Relaxed structures: Fd-3m Si(110) on P21/m In6S7(101)

4 cells of Si(110) on 1 of In6S7(101), with [1-10] along [010]; the film is strained by +1.2% and −2.9% in the plane and +1.0% along its normal. The learned potential PET-MAD placed the film on the substrate, for up to three pairs of terminations. DFT then relaxed up to 6 Å on each side of the interface, with the rest of the substrate held and the rest of the film rigid, and the same atoms of each slab alone.

The interface (H8In48S56Si96), relaxed in r2SCAN+rVV10:
208
Lattice="3.8858 0 0 0 21.0825 0 0 0 67.2" pbc="T T F"
S 1.073 14.095 7.265
S 2.38 20.191 7.473
In 3.014 12.636 7.846
S 2.938 7.623 8.224
In 0.434 19.171 8.539
In 2.946 10.03 8.676
In 0.888 1.82 8.877
S 3.172 16.926 9.152
S 0.986 4.717 9.689
In 1.081 15.174 9.682
In 0.994 7.288 9.938
S 1.003 9.969 10.314
S 3.007 13.546 10.352
S 0.883 19.563 11.009
S 2.901 1.765 11.265
In 2.922 4.443 11.408
In 2.839 18.006 11.602
S 2.929 7.061 11.816
S 1.167 16.048 12.177
In 2.941 10.323 12.604
In 2.914 14.188 12.867
In 0.971 1.657 12.983
S 0.971 4.184 13.197
S 0.971 12.516 13.431
S 2.914 18.686 14.135
In 0.971 20.322 14.315
In 2.914 7.137 14.402
S 0.971 8.772 14.583
S 2.914 14.942 15.286
S 2.914 2.192 15.521
In 2.914 4.719 15.734
In 0.971 13.271 15.85
In 0.971 17.07 16.226
S 2.914 11.405 16.534
S 0.971 20.421 16.93
In 0.971 9.482 17.078
In 0.971 1.963 17.289
S 0.971 4.576 17.432
S 2.914 7.938 17.733
S 0.971 14.028 18.277
S 2.914 17.39 18.579
In 2.914 20.003 18.721
In 2.914 12.484 18.933
S 2.914 1.545 19.081
S 0.971 10.561 19.476
In 2.914 4.896 19.784
In 2.914 8.696 20.16
In 0.971 17.248 20.276
S 0.971 19.775 20.49
S 0.971 7.025 20.724
S 2.914 13.194 21.428
In 0.971 14.83 21.608
In 2.914 1.645 21.695
S 0.971 3.28 21.876
S 2.914 9.45 22.579
S 2.914 17.782 22.814
In 2.914 20.31 23.028
In 0.971 7.779 23.144
In 0.971 11.579 23.52
S 2.914 5.914 23.828
S 0.971 14.93 24.223
In 0.971 3.991 24.371
In 0.971 17.554 24.583
S 0.971 20.167 24.725
S 2.914 2.447 25.026
S 0.971 8.537 25.571
S 2.914 11.899 25.872
In 2.914 14.511 26.015
In 2.914 6.993 26.226
S 2.914 17.136 26.374
S 0.971 5.069 26.77
In 2.914 20.487 27.077
In 2.914 3.204 27.454
In 0.971 11.756 27.57
S 0.971 14.283 27.783
S 0.971 1.533 28.018
S 2.914 7.703 28.721
In 0.971 9.338 28.902
In 2.914 17.236 28.989
S 0.971 18.871 29.169
S 2.914 3.958 29.873
S 2.914 12.291 30.107
In 2.914 14.818 30.321
In 0.971 2.287 30.437
S 2.763 0.44 30.944
In 1.081 6.093 30.94
S 0.949 9.549 31.623
In 1.266 19.278 31.683
In 0.967 12.257 31.866
S 0.971 14.777 31.981
S 3.198 17.915 32.506
S 0.841 2.969 32.94
In 2.863 1.164 33.344
In 2.888 9.332 33.341
S 2.983 6.754 33.377
S 2.858 11.886 33.668
S 0.939 20.599 33.862
In 1.157 6.543 35.117
In 3.74 18.58 35.16
S 0.598 9.049 35.421
S 1.817 16.944 35.417
In 0.529 3.603 35.481
In 2.093 13.18 35.843
S 2.37 1.839 35.872
Si 3.876 14.748 37.317
Si 0.024 20.115 37.335
Si 1.918 16.12 37.448
Si 1.997 0.371 37.482
Si 0.2 9.869 37.459
Si 2.123 11.146 37.506
Si 1.919 5.863 37.593
Si 3.866 4.579 37.793
Si 1.961 17.575 39.338
Si 1.927 1.724 39.422
Si 0.107 8.475 39.374
Si 0.082 13.653 39.418
Si 0.025 18.905 39.362
Si 3.865 3.036 39.491
Si 2.046 7.187 39.464
Si 2.042 12.338 39.497
Si 2 5.767 41.345
Si 0.064 14.985 41.348
Si 2.002 16.304 41.334
Si 0.017 20.203 41.337
Si 1.958 0.436 41.374
Si 0.049 4.432 41.376
Si 0.067 9.725 41.365
Si 2.009 11.021 41.398
Si 1.991 1.795 43.299
Si 0.05 3.11 43.3
Si 1.991 7.066 43.299
Si 0.05 8.381 43.3
Si 1.991 12.336 43.299
Si 0.05 13.652 43.3
Si 1.991 17.607 43.299
Si 0.05 18.922 43.3
Si 1.992 0.475 45.239
Si 0.048 4.43 45.238
Si 1.992 5.746 45.239
Si 0.048 9.701 45.238
Si 1.992 11.017 45.239
Si 0.048 14.972 45.238
Si 1.992 16.287 45.239
Si 0.048 20.242 45.238
Si 1.991 1.795 47.177
Si 0.05 3.11 47.177
Si 1.991 7.066 47.177
Si 0.05 8.381 47.177
Si 1.991 12.336 47.177
Si 0.05 13.652 47.177
Si 1.991 17.607 47.177
Si 0.05 18.922 47.177
Si 1.992 0.475 49.116
Si 0.048 4.43 49.115
Si 1.992 5.746 49.116
Si 0.048 9.701 49.115
Si 1.992 11.017 49.116
Si 0.048 14.972 49.115
Si 1.992 16.287 49.116
Si 0.048 20.242 49.115
Si 1.991 1.795 51.054
Si 0.05 3.11 51.054
Si 1.991 7.066 51.054
Si 0.05 8.381 51.054
Si 1.991 12.336 51.054
Si 0.05 13.652 51.054
Si 1.991 17.607 51.054
Si 0.05 18.922 51.054
Si 1.992 0.475 52.993
Si 0.048 4.43 52.993
Si 1.992 5.746 52.993
Si 0.048 9.701 52.993
Si 1.992 11.017 52.993
Si 0.048 14.972 52.993
Si 1.992 16.287 52.993
Si 0.048 20.242 52.993
Si 1.995 1.8 54.924
Si 0.053 3.11 54.924
Si 1.995 7.07 54.924
Si 0.053 8.381 54.924
Si 1.995 12.341 54.924
Si 0.053 13.652 54.924
Si 1.995 17.612 54.924
Si 0.053 18.922 54.924
Si 1.998 0.484 56.86
Si 0.055 4.436 56.854
Si 1.998 5.755 56.86
Si 0.055 9.707 56.854
Si 1.998 11.025 56.86
Si 0.055 14.977 56.854
Si 1.998 16.296 56.86
Si 0.055 20.248 56.854
Si 1.998 1.81 58.79
Si 0.057 3.118 58.786
Si 1.998 7.08 58.79
Si 0.057 8.389 58.786
Si 1.998 12.351 58.79
Si 0.057 13.659 58.786
Si 1.998 17.622 58.79
Si 0.057 18.93 58.786
H 2.002 0.9 59.976
H 0.057 4.025 59.974
H 2.002 6.17 59.976
H 0.057 9.295 59.974
H 2.002 11.441 59.976
H 0.057 14.566 59.974
H 2.002 16.712 59.976
H 0.057 19.837 59.974

The strained slab of Fd-3m Si(110) alone (H8Si96), relaxed in r2SCAN+rVV10:
104
Lattice="3.8858 0 0 0 21.0825 0 0 0 35.84" pbc="T T F"
Si 2.249 6.039 6.541
Si 3.642 9.387 6.534
Si 1.713 16.574 6.541
Si 0.315 19.931 6.536
Si 0.332 4.948 7.281
Si 1.671 10.477 7.278
Si 3.63 15.483 7.281
Si 2.286 21.023 7.279
Si 2.117 1.782 8.705
Si 0.174 3.104 8.704
Si 1.97 7.027 8.69
Si 0.052 8.409 8.687
Si 1.839 12.319 8.705
Si 3.783 13.64 8.703
Si 1.981 17.569 8.689
Si 0.014 18.949 8.688
Si 2.029 0.472 10.68
Si 0.089 4.415 10.679
Si 2.024 5.746 10.663
Si 3.878 9.683 10.664
Si 1.926 11.013 10.68
Si 3.866 14.955 10.677
Si 1.931 16.287 10.661
Si 0.077 20.224 10.664
Si 1.977 1.785 12.619
Si 0.035 3.101 12.62
Si 1.977 7.056 12.619
Si 0.035 8.371 12.62
Si 1.977 12.326 12.619
Si 0.035 13.642 12.62
Si 1.977 17.597 12.619
Si 0.035 18.913 12.62
Si 1.978 0.465 14.559
Si 0.034 4.42 14.558
Si 1.978 5.736 14.559
Si 0.034 9.691 14.558
Si 1.978 11.007 14.559
Si 0.034 14.962 14.558
Si 1.978 16.277 14.559
Si 0.034 20.232 14.558
Si 1.977 1.785 16.497
Si 0.035 3.101 16.497
Si 1.977 7.056 16.497
Si 0.035 8.371 16.497
Si 1.977 12.326 16.497
Si 0.035 13.642 16.497
Si 1.977 17.597 16.497
Si 0.035 18.913 16.497
Si 1.978 0.465 18.436
Si 0.034 4.42 18.435
Si 1.978 5.736 18.436
Si 0.034 9.691 18.435
Si 1.978 11.007 18.436
Si 0.034 14.962 18.435
Si 1.978 16.277 18.436
Si 0.034 20.232 18.435
Si 1.977 1.785 20.374
Si 0.035 3.101 20.375
Si 1.977 7.056 20.374
Si 0.035 8.371 20.375
Si 1.977 12.326 20.374
Si 0.035 13.642 20.375
Si 1.977 17.597 20.374
Si 0.035 18.913 20.375
Si 1.978 0.465 22.313
Si 0.034 4.42 22.313
Si 1.978 5.736 22.313
Si 0.034 9.691 22.313
Si 1.978 11.007 22.313
Si 0.034 14.962 22.313
Si 1.978 16.277 22.313
Si 0.034 20.232 22.313
Si 1.981 1.79 24.244
Si 0.039 3.101 24.244
Si 1.981 7.061 24.244
Si 0.039 8.371 24.244
Si 1.981 12.331 24.244
Si 0.039 13.642 24.244
Si 1.981 17.602 24.244
Si 0.039 18.913 24.244
Si 1.984 0.474 26.18
Si 0.041 4.426 26.174
Si 1.984 5.745 26.18
Si 0.041 9.697 26.174
Si 1.984 11.015 26.18
Si 0.041 14.967 26.174
Si 1.984 16.286 26.18
Si 0.041 20.238 26.174
Si 1.984 1.8 28.11
Si 0.042 3.108 28.106
Si 1.984 7.071 28.11
Si 0.042 8.379 28.106
Si 1.984 12.341 28.11
Si 0.042 13.65 28.106
Si 1.984 17.612 28.11
Si 0.042 18.92 28.106
H 1.988 0.89 29.296
H 0.042 4.015 29.294
H 1.988 6.161 29.296
H 0.042 9.286 29.294
H 1.988 11.431 29.296
H 0.042 14.556 29.294
H 1.988 16.702 29.296
H 0.042 19.827 29.294
